Relaxed structures from a DFT study of the hcp Ru(0001) / 4 atomic planes of hcp Ti(0001) / fcc Rh(111) junction

They can include metastable forms and reference structures, such as a clean host or a free molecule. Learned potentials proposed many of the starting structures, and made any amorphous part.

The stack (Rh80Ru80Ti52), relaxed in r2SCAN under constraints:
212
Lattice="10.7172 0 0 -5.3586 9.2814 0 0 0 42" pbc="T T F"
Ru 0 1.547 6.5
Ru 2.679 1.547 6.5
Ru 5.359 1.547 6.5
Ru 8.038 1.547 6.5
Ru -1.34 3.867 6.5
Ru 1.34 3.867 6.5
Ru 4.019 3.867 6.5
Ru 6.698 3.867 6.5
Ru -2.679 6.188 6.5
Ru 0 6.188 6.5
Ru 2.679 6.188 6.5
Ru 5.359 6.188 6.5
Ru -4.019 8.508 6.5
Ru -1.34 8.508 6.5
Ru 1.34 8.508 6.5
Ru 4.019 8.508 6.5
Ru 0 0 8.642
Ru 2.679 0 8.642
Ru 5.359 0 8.642
Ru 8.038 0 8.642
Ru -1.34 2.32 8.642
Ru 1.34 2.32 8.642
Ru 4.019 2.32 8.642
Ru 6.698 2.32 8.642
Ru -2.679 4.641 8.642
Ru 0 4.641 8.642
Ru 2.679 4.641 8.642
Ru 5.359 4.641 8.642
Ru -4.019 6.961 8.642
Ru -1.34 6.961 8.642
Ru 1.34 6.961 8.642
Ru 4.019 6.961 8.642
Ru -0.001 1.548 10.784
Ru 2.676 1.536 10.783
Ru 5.364 1.542 10.782
Ru 8.045 1.549 10.788
Ru -1.329 3.871 10.783
Ru 1.339 3.859 10.788
Ru 4.016 3.857 10.77
Ru 6.706 3.869 10.767
Ru -2.68 6.196 10.778
Ru 0 6.187 10.786
Ru 2.671 6.184 10.78
Ru 5.351 6.193 10.767
Ru -4.027 8.514 10.788
Ru -1.342 8.508 10.786
Ru 1.339 8.51 10.786
Ru 4.01 8.515 10.783
Ru 5.357 0.002 12.913
Ru 8.032 0.02 12.921
Ru 10.699 0.003 12.925
Ru -1.332 2.337 12.923
Ru 1.348 2.307 12.928
Ru 4.02 2.297 12.89
Ru 6.71 2.332 12.895
Ru 0.021 4.638 12.92
Ru 2.686 4.624 12.895
Ru 5.359 4.639 12.869
Ru -2.661 4.654 12.883
Ru -1.343 6.961 12.91
Ru 1.341 6.959 12.911
Ru 3.999 6.971 12.884
Ru 6.68 6.967 12.89
Ru -2.694 9.267 12.921
Ru 4.088 3.795 15.023
Ru 6.727 3.956 15.004
Ru 5.262 6.157 15.003
Ru 2.707 1.497 15.098
Ru 5.422 1.538 15.081
Ru -0.005 1.553 15.064
Ru 8.05 1.614 15.114
Ru 1.386 3.828 15.108
Ru -1.314 3.931 15.094
Ru 2.641 6.138 15.073
Ru -2.714 6.246 15.068
Ru -0.007 6.219 15.088
Ru -4.091 8.487 15.106
Ru -1.321 8.499 15.095
Ru 1.317 8.489 15.081
Ru 3.952 8.499 15.102
Ti 7.392 0.54 17.218
Ti 1.568 2.099 17.223
Ti -1.282 2.708 17.228
Ti 6.51 3.327 17.242
Ti 3.552 4.316 17.235
Ti 0.712 4.951 17.217
Ti 5.893 6.401 17.233
Ti 2.92 7.106 17.249
Ti -2.845 8.535 17.214
Ti 4.969 9.229 17.221
Ti 4.414 1.389 17.252
Ti -2.081 5.536 17.25
Ti -0.035 7.78 17.301
Ti 1.207 0.4 19.506
Ti 9.029 1.096 19.509
Ti 3.271 2.557 19.535
Ti 0.374 3.262 19.506
Ti 8.187 3.957 19.523
Ti 5.321 4.683 19.498
Ti 2.396 5.409 19.541
Ti -3.31 6.854 19.538
Ti 4.506 7.524 19.52
Ti 6.153 1.771 19.558
Ti -0.473 6.1 19.551
Ti 1.634 8.234 19.555
Ti -1.285 8.994 19.567
Ti 3.668 4.251 21.836
Ti 5.729 6.334 21.84
Ti 4.92 9.203 21.847
Ti 7.426 0.623 21.852
Ti 4.496 1.351 21.895
Ti 1.639 2.063 21.859
Ti -1.258 2.759 21.856
Ti 6.537 3.471 21.852
Ti 0.796 4.944 21.868
Ti -2.126 5.631 21.864
Ti 2.847 7.069 21.861
Ti -0.054 7.801 21.874
Ti -2.957 8.466 21.855
Ti 1.171 0.489 24.142
Ti 6.232 1.726 24.149
Ti 3.313 2.663 24.144
Ti 0.397 3.317 24.088
Ti 8.254 3.911 24.091
Ti 5.409 4.665 24.138
Ti -0.522 6.095 24.097
Ti 1.549 8.178 24.147
Ti 9.077 1.075 24.16
Ti 2.443 5.444 24.173
Ti -3.388 6.803 24.17
Ti 4.501 7.538 24.153
Ti -1.406 8.953 24.154
Rh -0.87 4.421 26.134
Rh 0.441 2.066 26.188
Rh 8.471 2.179 26.211
Rh 1.759 4.352 26.21
Rh 4.388 4.406 26.237
Rh 7.144 4.458 26.188
Rh -2.126 6.73 26.215
Rh 0.517 6.738 26.196
Rh 5.804 6.707 26.214
Rh 3.131 6.78 26.217
Rh -3.489 8.98 26.242
Rh 4.528 9.063 26.213
Rh 1.846 9.158 26.245
Rh 3.114 2.025 26.327
Rh 5.778 2.159 26.341
Rh -0.793 9.066 26.346
Rh 0.484 0.523 28.502
Rh 3.153 0.518 28.547
Rh 8.533 0.564 28.515
Rh -0.871 2.871 28.484
Rh 1.793 2.857 28.513
Rh 4.451 2.883 28.546
Rh 7.158 2.894 28.516
Rh -2.217 5.195 28.483
Rh 0.47 5.197 28.484
Rh 3.125 5.213 28.511
Rh 5.791 5.194 28.503
Rh -3.557 7.484 28.515
Rh -0.852 7.509 28.519
Rh 1.825 7.544 28.505
Rh 4.488 7.514 28.514
Rh 5.85 0.577 28.55
Rh 1.808 1.319 30.714
Rh 4.486 1.325 30.723
Rh 7.174 1.335 30.714
Rh 9.854 1.329 30.702
Rh 0.463 3.646 30.698
Rh 3.133 3.649 30.712
Rh 5.819 3.649 30.714
Rh 8.507 3.649 30.699
Rh -0.871 5.962 30.699
Rh 1.8 5.973 30.701
Rh 4.479 5.967 30.706
Rh 7.164 5.957 30.702
Rh -2.208 8.274 30.714
Rh 0.473 8.29 30.715
Rh 3.151 8.293 30.707
Rh 5.829 8.28 30.707
Rh 0.47 2.099 32.875
Rh 3.149 2.099 32.875
Rh 5.828 2.099 32.875
Rh 8.508 2.099 32.875
Rh -0.87 4.419 32.875
Rh 1.809 4.419 32.875
Rh 4.489 4.419 32.875
Rh 7.168 4.419 32.875
Rh -2.21 6.74 32.875
Rh 0.47 6.74 32.875
Rh 3.149 6.74 32.875
Rh 5.828 6.74 32.875
Rh -3.549 9.06 32.875
Rh -0.87 9.06 32.875
Rh 1.809 9.06 32.875
Rh 4.489 9.06 32.875
Rh 0.47 0.552 35.073
Rh 3.149 0.552 35.073
Rh 5.828 0.552 35.073
Rh 8.508 0.552 35.073
Rh -0.87 2.873 35.073
Rh 1.809 2.873 35.073
Rh 4.489 2.873 35.073
Rh 7.168 2.873 35.073
Rh -2.21 5.193 35.073
Rh 0.47 5.193 35.073
Rh 3.149 5.193 35.073
Rh 5.828 5.193 35.073
Rh -3.549 7.513 35.073
Rh -0.87 7.513 35.073
Rh 1.809 7.513 35.073
Rh 4.489 7.513 35.073

The stack (Rh80Ru80Ti52), relaxed in r2SCAN under constraints:
212
Lattice="10.7172 0 0 -5.3586 9.2814 0 0 0 42" pbc="T T F"
Ru 0 1.547 6.5
Ru 2.679 1.547 6.5
Ru 5.359 1.547 6.5
Ru 8.038 1.547 6.5
Ru -1.34 3.867 6.5
Ru 1.34 3.867 6.5
Ru 4.019 3.867 6.5
Ru 6.698 3.867 6.5
Ru -2.679 6.188 6.5
Ru 0 6.188 6.5
Ru 2.679 6.188 6.5
Ru 5.359 6.188 6.5
Ru -4.019 8.508 6.5
Ru -1.34 8.508 6.5
Ru 1.34 8.508 6.5
Ru 4.019 8.508 6.5
Ru 0 0 8.642
Ru 2.679 0 8.642
Ru 5.359 0 8.642
Ru 8.038 0 8.642
Ru -1.34 2.32 8.642
Ru 1.34 2.32 8.642
Ru 4.019 2.32 8.642
Ru 6.698 2.32 8.642
Ru -2.679 4.641 8.642
Ru 0 4.641 8.642
Ru 2.679 4.641 8.642
Ru 5.359 4.641 8.642
Ru -4.019 6.961 8.642
Ru -1.34 6.961 8.642
Ru 1.34 6.961 8.642
Ru 4.019 6.961 8.642
Ru 2.679 1.549 10.788
Ru 5.357 1.547 10.788
Ru -0.006 1.56 10.778
Ru 8.028 1.556 10.775
Ru -1.345 3.873 10.786
Ru 1.338 3.864 10.789
Ru 4.022 3.866 10.788
Ru 6.699 3.87 10.79
Ru -2.67 6.191 10.786
Ru 0 6.179 10.787
Ru 2.677 6.176 10.775
Ru 5.373 6.186 10.774
Ru -4.008 8.513 10.774
Ru -1.337 8.508 10.789
Ru 1.331 8.497 10.776
Ru 4.019 8.508 10.755
Ru 0.01 0.017 12.86
Ru 2.691 0.001 12.916
Ru 8.019 0.004 12.857
Ru 1.323 2.318 12.915
Ru 4.02 2.322 12.918
Ru 6.694 2.333 12.92
Ru 9.356 2.328 12.9
Ru -0.003 4.627 12.932
Ru 2.676 4.63 12.917
Ru -2.684 4.656 12.931
Ru 5.367 4.659 12.912
Ru 1.349 6.94 12.898
Ru 4.031 6.944 12.857
Ru -4 6.978 12.895
Ru -1.32 6.964 12.928
Ru 0.014 9.27 12.914
Ru 4.009 8.505 14.876
Ru -0.088 1.543 15.092
Ru 5.33 1.532 15.076
Ru 7.959 1.484 15.091
Ru 2.681 1.575 15.078
Ru 1.341 3.835 15.13
Ru -1.385 3.867 15.076
Ru 4.054 3.852 15.083
Ru 6.677 3.891 15.129
Ru 0.035 6.147 15.078
Ru -2.651 6.242 15.078
Ru 2.781 6.151 15.085
Ru 5.409 6.265 15.082
Ru 1.372 8.438 15.088
Ru -1.314 8.53 15.13
Ru -4.041 8.605 15.082
Ti 8.695 2.191 17.236
Ti 2.835 3.596 17.249
Ti -0.053 4.278 17.216
Ti 7.773 4.944 17.213
Ti 1.877 6.456 17.245
Ti -0.91 7.118 17.214
Ti -3.75 7.697 17.247
Ti 4.092 8.553 17.18
Ti 6.468 0.046 17.268
Ti 3.604 0.682 17.266
Ti 0.867 1.442 17.254
Ti 5.744 2.779 17.253
Ti 4.855 5.574 17.266
Ti 8.185 0.453 19.508
Ti -0.459 2.601 19.541
Ti 7.364 3.301 19.524
Ti 1.592 4.742 19.527
Ti -1.299 5.449 19.486
Ti 3.659 6.877 19.528
Ti -2.12 8.3 19.531
Ti -4.996 9.031 19.52
Ti 5.281 1.167 19.564
Ti 2.417 1.9 19.557
Ti 4.487 4.005 19.568
Ti 6.537 6.14 19.559
Ti 0.753 7.593 19.554
Ti 8.585 2.135 21.849
Ti -3.757 7.816 21.85
Ti 4.062 8.583 21.838
Ti 3.641 0.679 21.881
Ti 0.767 1.403 21.86
Ti 5.714 2.87 21.88
Ti 2.801 3.529 21.856
Ti -0.049 4.266 21.851
Ti 7.812 4.96 21.851
Ti 4.876 5.706 21.886
Ti 2.025 6.392 21.866
Ti -0.868 7.1 21.857
Ti 1.209 9.279 21.868
Ti 5.279 1.18 24.096
Ti 4.364 4.01 24.134
Ti 1.539 4.787 24.147
Ti 6.563 6.044 24.143
Ti 0.78 7.678 24.122
Ti -2.063 8.254 24.114
Ti -4.874 8.99 24.133
Ti 8.236 0.543 24.16
Ti 2.422 1.858 24.154
Ti -0.443 2.606 24.154
Ti 7.323 3.282 24.163
Ti -1.266 5.419 24.157
Ti 3.639 6.998 24.166
Rh 1.039 1.978 26.213
Rh 3.817 2.004 26.19
Rh 6.448 1.973 26.19
Rh 9.063 2.017 26.22
Rh -0.238 4.307 26.212
Rh 2.49 4.263 26.234
Rh 7.81 4.404 26.233
Rh 1.107 6.58 26.218
Rh -1.599 6.703 26.206
Rh 2.357 8.882 26.245
Rh -2.963 9.029 26.205
Rh -0.284 8.963 26.158
Rh 5.183 4.339 26.268
Rh 6.424 6.735 26.311
Rh 4.996 8.955 26.272
Rh 3.775 6.593 26.405
Rh 1.044 0.463 28.506
Rh 3.757 0.461 28.488
Rh 6.432 0.454 28.495
Rh 9.084 0.471 28.528
Rh -0.275 2.776 28.514
Rh 2.408 2.758 28.501
Rh 5.115 2.779 28.499
Rh 7.783 2.804 28.503
Rh -1.578 5.104 28.515
Rh 1.089 5.064 28.516
Rh 6.467 5.126 28.532
Rh -2.928 7.437 28.517
Rh -0.25 7.401 28.487
Rh 2.411 7.391 28.542
Rh 3.772 5.065 28.554
Rh 5.086 7.43 28.559
Rh -0.269 1.23 30.711
Rh 2.418 1.223 30.703
Rh 5.098 1.229 30.701
Rh 7.767 1.236 30.706
Rh 1.081 3.54 30.709
Rh 3.763 3.537 30.712
Rh -1.6 3.555 30.709
Rh 6.44 3.557 30.71
Rh -2.929 5.88 30.713
Rh -0.252 5.87 30.707
Rh 2.422 5.859 30.722
Rh 5.104 5.87 30.725
Rh -4.277 8.197 30.718
Rh -1.593 8.196 30.701
Rh 1.078 8.19 30.708
Rh 3.751 8.193 30.723
Rh 1.083 2.004 32.878
Rh 3.763 2.004 32.878
Rh 6.442 2.004 32.878
Rh 9.121 2.004 32.878
Rh -0.256 4.324 32.878
Rh 2.423 4.324 32.878
Rh 5.102 4.324 32.878
Rh 7.782 4.324 32.878
Rh -1.596 6.645 32.878
Rh 1.083 6.645 32.878
Rh 3.763 6.645 32.878
Rh 6.442 6.645 32.878
Rh -2.936 8.965 32.878
Rh -0.256 8.965 32.878
Rh 2.423 8.965 32.878
Rh 5.102 8.965 32.878
Rh 1.083 0.457 35.076
Rh 3.763 0.457 35.076
Rh 6.442 0.457 35.076
Rh 9.121 0.457 35.076
Rh -0.256 2.778 35.076
Rh 2.423 2.778 35.076
Rh 5.102 2.778 35.076
Rh 7.782 2.778 35.076
Rh -1.596 5.098 35.076
Rh 1.083 5.098 35.076
Rh 3.763 5.098 35.076
Rh 6.442 5.098 35.076
Rh -2.935 7.418 35.076
Rh -0.256 7.418 35.076
Rh 2.423 7.418 35.076
Rh 5.102 7.418 35.076

The stack (Rh80Ru80Ti52), relaxed in r2SCAN under constraints:
212
Lattice="10.7172 0 0 -5.3586 9.2814 0 0 0 42" pbc="T T F"
Ru 0 1.547 6.5
Ru 2.679 1.547 6.5
Ru 5.359 1.547 6.5
Ru 8.038 1.547 6.5
Ru -1.34 3.867 6.5
Ru 1.34 3.867 6.5
Ru 4.019 3.867 6.5
Ru 6.698 3.867 6.5
Ru -2.679 6.188 6.5
Ru 0 6.188 6.5
Ru 2.679 6.188 6.5
Ru 5.359 6.188 6.5
Ru -4.019 8.508 6.5
Ru -1.34 8.508 6.5
Ru 1.34 8.508 6.5
Ru 4.019 8.508 6.5
Ru 0 0 8.642
Ru 2.679 0 8.642
Ru 5.359 0 8.642
Ru 8.038 0 8.642
Ru -1.34 2.32 8.642
Ru 1.34 2.32 8.642
Ru 4.019 2.32 8.642
Ru 6.698 2.32 8.642
Ru -2.679 4.641 8.642
Ru 0 4.641 8.642
Ru 2.679 4.641 8.642
Ru 5.359 4.641 8.642
Ru -4.019 6.961 8.642
Ru -1.34 6.961 8.642
Ru 1.34 6.961 8.642
Ru 4.019 6.961 8.642
Ru 0 1.548 10.786
Ru 8.036 1.546 10.786
Ru 2.67 1.554 10.783
Ru 5.351 1.552 10.788
Ru -1.334 3.863 10.782
Ru 1.346 3.869 10.789
Ru 4.018 3.867 10.784
Ru 6.695 3.856 10.783
Ru -2.682 6.178 10.77
Ru 0.009 6.189 10.768
Ru 2.69 6.191 10.783
Ru 5.358 6.179 10.788
Ru -4.027 8.503 10.78
Ru -1.347 8.513 10.768
Ru 1.34 8.515 10.78
Ru 4.019 8.506 10.786
Ru 2.658 0.009 12.884
Ru 5.341 0.004 12.892
Ru -1.34 2.322 12.912
Ru 1.333 2.339 12.922
Ru 4.001 2.321 12.924
Ru 6.683 2.305 12.921
Ru 5.366 4.626 12.927
Ru 8.039 4.618 12.888
Ru 0.013 4.654 12.895
Ru 2.687 4.655 12.925
Ru 6.704 6.943 12.895
Ru -1.338 6.959 12.872
Ru 1.358 6.973 12.886
Ru 4.04 6.957 12.92
Ru -5.357 9.279 12.912
Ru 2.676 9.28 12.91
Ru -2.61 6.116 15.019
Ru 0.029 6.28 15.018
Ru -1.437 8.482 15.002
Ru -0.026 1.528 15.086
Ru 2.609 1.535 15.1
Ru 5.287 1.524 15.11
Ru 8.058 1.537 15.088
Ru 6.729 3.814 15.097
Ru -1.278 3.86 15.078
Ru 1.349 3.93 15.114
Ru 4.014 3.868 15.063
Ru 5.406 6.143 15.108
Ru 2.706 6.246 15.095
Ru -4.058 8.454 15.076
Ru 4.011 8.534 15.09
Ru 1.31 8.567 15.073
Ti 6.537 1.542 17.214
Ti 3.635 2.237 17.221
Ti 0.694 2.831 17.225
Ti 8.445 3.672 17.244
Ti 5.59 4.384 17.217
Ti 2.739 5 17.22
Ti -0.184 5.613 17.248
Ti -3.142 6.607 17.243
Ti 4.737 7.241 17.222
Ti -0.798 8.677 17.233
Ti 1.582 0.119 17.256
Ti 9.347 0.774 17.303
Ti 1.937 7.82 17.252
Ti 3.173 0.529 19.52
Ti 8.106 1.994 19.548
Ti 5.234 2.684 19.502
Ti 2.329 3.383 19.511
Ti 7.289 4.843 19.522
Ti 4.391 5.542 19.504
Ti 1.495 6.24 19.54
Ti -1.367 6.968 19.513
Ti 0.726 9.135 19.544
Ti 0.294 1.243 19.56
Ti -0.544 4.068 19.564
Ti -4.298 7.692 19.554
Ti 3.55 8.374 19.559
Ti 6.458 1.472 21.844
Ti 3.556 2.217 21.834
Ti 5.656 4.359 21.832
Ti 2.794 5.044 21.84
Ti -0.969 8.672 21.832
Ti 1.52 0.088 21.885
Ti 9.321 0.768 21.888
Ti 0.672 2.935 21.878
Ti 8.483 3.603 21.851
Ti -0.141 5.775 21.886
Ti -2.991 6.5 21.86
Ti 4.827 7.184 21.882
Ti 1.919 7.889 21.876
Ti 0.2 1.233 24.142
Ti 5.225 2.685 24.085
Ti 2.258 3.329 24.136
Ti 7.269 4.926 24.133
Ti 1.612 6.134 24.148
Ti -1.327 7.106 24.142
Ti -4.23 7.752 24.139
Ti 3.632 8.329 24.14
Ti 0.784 9.065 24.141
Ti 3.16 0.615 24.161
Ti 8.05 1.917 24.169
Ti -0.695 4.082 24.154
Ti 4.467 5.501 24.157
Rh 1.302 1.903 26.207
Rh 3.913 1.929 26.197
Rh 6.538 1.907 26.201
Rh 9.344 1.933 26.211
Rh 7.948 4.139 26.237
Rh 5.248 4.193 26.195
Rh 2.609 4.297 26.239
Rh 6.531 6.466 26.203
Rh 3.823 6.608 26.209
Rh -2.826 8.768 26.208
Rh -0.217 8.872 26.238
Rh 2.507 8.939 26.207
Rh 5.232 8.864 26.183
Rh -0.032 4.247 26.328
Rh -1.488 6.449 26.322
Rh 1.148 6.61 26.331
Rh -0.1 1.121 28.5
Rh 2.558 1.104 28.494
Rh 5.225 1.128 28.493
Rh 7.937 1.143 28.495
Rh -1.427 3.441 28.521
Rh 1.253 3.438 28.524
Rh 6.581 3.44 28.492
Rh 3.903 3.459 28.492
Rh -2.829 5.747 28.521
Rh 2.55 5.806 28.521
Rh 5.215 5.783 28.494
Rh -4.16 8.077 28.499
Rh -1.488 8.065 28.52
Rh 1.212 8.127 28.524
Rh 3.894 8.115 28.5
Rh -0.122 5.77 28.556
Rh 1.223 0.352 30.702
Rh 3.898 0.352 30.703
Rh 6.577 0.369 30.701
Rh 9.26 0.365 30.703
Rh -0.107 2.675 30.708
Rh 2.569 2.673 30.701
Rh 5.238 2.679 30.698
Rh 7.922 2.681 30.703
Rh -1.462 4.993 30.715
Rh 1.224 5.001 30.715
Rh 3.894 5.002 30.703
Rh 6.568 4.992 30.701
Rh -2.81 7.309 30.707
Rh -0.126 7.323 30.714
Rh 2.554 7.332 30.709
Rh 5.23 7.319 30.702
Rh 1.217 1.906 32.873
Rh 3.897 1.906 32.873
Rh 6.576 1.906 32.873
Rh 9.255 1.906 32.873
Rh -0.122 4.226 32.873
Rh 2.557 4.226 32.873
Rh 5.236 4.226 32.873
Rh 7.915 4.226 32.873
Rh -1.462 6.546 32.873
Rh 1.217 6.546 32.873
Rh 3.897 6.546 32.873
Rh 6.576 6.546 32.873
Rh -2.802 8.867 32.873
Rh -0.122 8.867 32.873
Rh 2.557 8.867 32.873
Rh 5.236 8.867 32.873
Rh -0.122 1.132 35.071
Rh 2.557 1.132 35.071
Rh 5.236 1.132 35.071
Rh 7.915 1.132 35.071
Rh -1.462 3.453 35.071
Rh 1.217 3.453 35.071
Rh 3.897 3.453 35.071
Rh 6.576 3.453 35.071
Rh -2.802 5.773 35.071
Rh -0.122 5.773 35.071
Rh 2.557 5.773 35.071
Rh 5.236 5.773 35.071
Rh -4.141 8.093 35.071
Rh -1.462 8.093 35.071
Rh 1.217 8.093 35.071
Rh 3.897 8.093 35.071

The stack (Rh80Ru80Ti52), relaxed in r2SCAN under constraints:
212
Lattice="10.7172 0 0 -5.3586 9.2814 0 0 0 42" pbc="T T F"
Ru 0 1.547 6.5
Ru 2.679 1.547 6.5
Ru 5.359 1.547 6.5
Ru 8.038 1.547 6.5
Ru -1.34 3.867 6.5
Ru 1.34 3.867 6.5
Ru 4.019 3.867 6.5
Ru 6.698 3.867 6.5
Ru -2.679 6.188 6.5
Ru 0 6.188 6.5
Ru 2.679 6.188 6.5
Ru 5.359 6.188 6.5
Ru -4.019 8.508 6.5
Ru -1.34 8.508 6.5
Ru 1.34 8.508 6.5
Ru 4.019 8.508 6.5
Ru 0 0 8.642
Ru 2.679 0 8.642
Ru 5.359 0 8.642
Ru 8.038 0 8.642
Ru -1.34 2.32 8.642
Ru 1.34 2.32 8.642
Ru 4.019 2.32 8.642
Ru 6.698 2.32 8.642
Ru -2.679 4.641 8.642
Ru 0 4.641 8.642
Ru 2.679 4.641 8.642
Ru 5.359 4.641 8.642
Ru -4.019 6.961 8.642
Ru -1.34 6.961 8.642
Ru 1.34 6.961 8.642
Ru 4.019 6.961 8.642
Ru 5.359 1.545 10.786
Ru 8.03 1.545 10.78
Ru -0.007 1.555 10.77
Ru 2.679 1.554 10.783
Ru -1.348 3.874 10.784
Ru 1.334 3.871 10.788
Ru 4.018 3.866 10.786
Ru 6.699 3.868 10.786
Ru -2.671 6.191 10.788
Ru 0 6.186 10.784
Ru 2.677 6.175 10.781
Ru 5.367 6.183 10.779
Ru -4.009 8.511 10.77
Ru -1.33 8.51 10.784
Ru 1.338 8.498 10.788
Ru 4.017 8.501 10.765
Ru 0.003 0.005 12.869
Ru 2.699 0.01 12.89
Ru 1.322 2.324 12.897
Ru 4.018 2.319 12.912
Ru 6.7 2.321 12.913
Ru 9.357 2.331 12.888
Ru -0.013 4.638 12.929
Ru 2.668 4.625 12.921
Ru 5.361 4.646 12.91
Ru -2.685 4.66 12.92
Ru 1.35 6.943 12.921
Ru 4.024 6.939 12.879
Ru -4.004 6.975 12.893
Ru -1.328 6.974 12.928
Ru 0.021 9.274 12.921
Ru 2.683 9.267 12.89
Ru -0.102 1.528 15.027
Ru 4.076 8.447 14.98
Ru -4.002 8.609 15.02
Ru 7.989 1.49 15.078
Ru 2.657 1.599 15.075
Ru 5.348 1.563 15.08
Ru 1.286 3.842 15.116
Ru -1.404 3.866 15.092
Ru 4.049 3.853 15.084
Ru 6.676 3.854 15.097
Ru 2.731 6.136 15.099
Ru 0.007 6.182 15.065
Ru 5.422 6.193 15.076
Ru -2.662 6.253 15.104
Ru 1.391 8.456 15.111
Ru -1.311 8.556 15.108
Ti 6.159 0.228 17.229
Ti 3.357 0.827 17.245
Ti 0.639 1.657 17.239
Ti 2.61 3.808 17.215
Ti -0.296 4.492 17.216
Ti 7.49 5.109 17.221
Ti 1.652 6.656 17.23
Ti -1.178 7.27 17.227
Ti -4.08 7.873 17.233
Ti 3.662 8.872 17.235
Ti 8.395 2.393 17.25
Ti 5.44 3.03 17.289
Ti 4.524 5.919 17.259
Ti 7.854 0.681 19.545
Ti 4.988 1.365 19.549
Ti 2.16 2.125 19.541
Ti -0.75 2.788 19.524
Ti 1.314 4.946 19.503
Ti -1.587 5.644 19.514
Ti 3.373 7.103 19.525
Ti 0.471 7.804 19.523
Ti -2.416 8.516 19.521
Ti -5.287 9.229 19.49
Ti 7.09 3.516 19.566
Ti 4.193 4.253 19.551
Ti 6.274 6.339 19.566
Ti 3.367 0.872 21.841
Ti 0.462 1.621 21.819
Ti 2.559 3.775 21.841
Ti -0.296 4.463 21.83
Ti -4.07 8.093 21.831
Ti 6.227 0.182 21.881
Ti 8.29 2.348 21.873
Ti 5.388 3.011 21.856
Ti 7.493 5.181 21.906
Ti 4.632 5.91 21.87
Ti 1.739 6.597 21.87
Ti -1.182 7.297 21.863
Ti 3.785 8.784 21.857
Ti 7.814 0.644 24.14
Ti 2.122 2.094 24.081
Ti -0.83 2.755 24.122
Ti 4.175 4.349 24.141
Ti -1.476 5.549 24.149
Ti 3.389 7.174 24.127
Ti 0.523 7.745 24.125
Ti -2.317 8.459 24.144
Ti 0.053 0.036 24.152
Ti 4.938 1.327 24.17
Ti 6.923 3.475 24.168
Ti 1.374 4.932 24.162
Ti 6.308 6.517 24.164
Rh 0.753 1.377 26.176
Rh 3.383 1.353 26.179
Rh 6.195 1.381 26.207
Rh 8.862 1.363 26.19
Rh 2.082 3.634 26.181
Rh 4.792 3.586 26.246
Rh -0.564 3.742 26.222
Rh 3.364 5.911 26.19
Rh 0.657 6.054 26.192
Rh 4.73 8.222 26.191
Rh -3.379 8.329 26.229
Rh 2.078 8.305 26.16
Rh -0.638 8.391 26.184
Rh 6.059 5.908 26.339
Rh -2.023 6.065 26.305
Rh 7.511 3.705 26.355
Rh 2.055 0.581 28.488
Rh 4.774 0.588 28.491
Rh 7.457 0.567 28.497
Rh 10.108 0.555 28.487
Rh 0.74 2.912 28.488
Rh 3.414 2.88 28.49
Rh 6.124 2.881 28.531
Rh 8.813 2.89 28.527
Rh 2.044 5.23 28.491
Rh 4.712 5.185 28.529
Rh -0.615 5.262 28.517
Rh 3.387 7.519 28.494
Rh 6.054 7.522 28.521
Rh -1.96 7.584 28.517
Rh 0.725 7.565 28.493
Rh 7.428 5.227 28.571
Rh 6.092 1.348 30.705
Rh 0.727 1.353 30.688
Rh 3.409 1.35 30.691
Rh 8.77 1.352 30.701
Rh -0.606 3.681 30.701
Rh 2.07 3.673 30.69
Rh 4.752 3.664 30.704
Rh 7.434 3.672 30.719
Rh -1.953 6.001 30.714
Rh 0.729 5.997 30.704
Rh 3.405 5.99 30.703
Rh 6.08 5.988 30.717
Rh -3.299 8.313 30.7
Rh -0.613 8.316 30.702
Rh 2.067 8.313 30.708
Rh 4.742 8.311 30.703
Rh -0.61 2.125 32.871
Rh 2.069 2.125 32.871
Rh 4.749 2.125 32.871
Rh 7.428 2.125 32.871
Rh -1.95 4.445 32.871
Rh 0.73 4.445 32.871
Rh 3.409 4.445 32.871
Rh 6.088 4.445 32.871
Rh -3.289 6.766 32.871
Rh -0.61 6.766 32.871
Rh 2.069 6.766 32.871
Rh 4.749 6.766 32.871
Rh -4.629 9.086 32.871
Rh -1.95 9.086 32.871
Rh 0.73 9.086 32.871
Rh 3.409 9.086 32.871
Rh 2.069 0.578 35.069
Rh 4.749 0.578 35.069
Rh 7.428 0.578 35.069
Rh 10.107 0.578 35.069
Rh 0.73 2.899 35.069
Rh 3.409 2.899 35.069
Rh 6.088 2.899 35.069
Rh 8.768 2.899 35.069
Rh -0.61 5.219 35.069
Rh 2.069 5.219 35.069
Rh 4.749 5.219 35.069
Rh 7.428 5.219 35.069
Rh -1.95 7.539 35.069
Rh 0.73 7.539 35.069
Rh 3.409 7.539 35.069
Rh 6.088 7.539 35.069
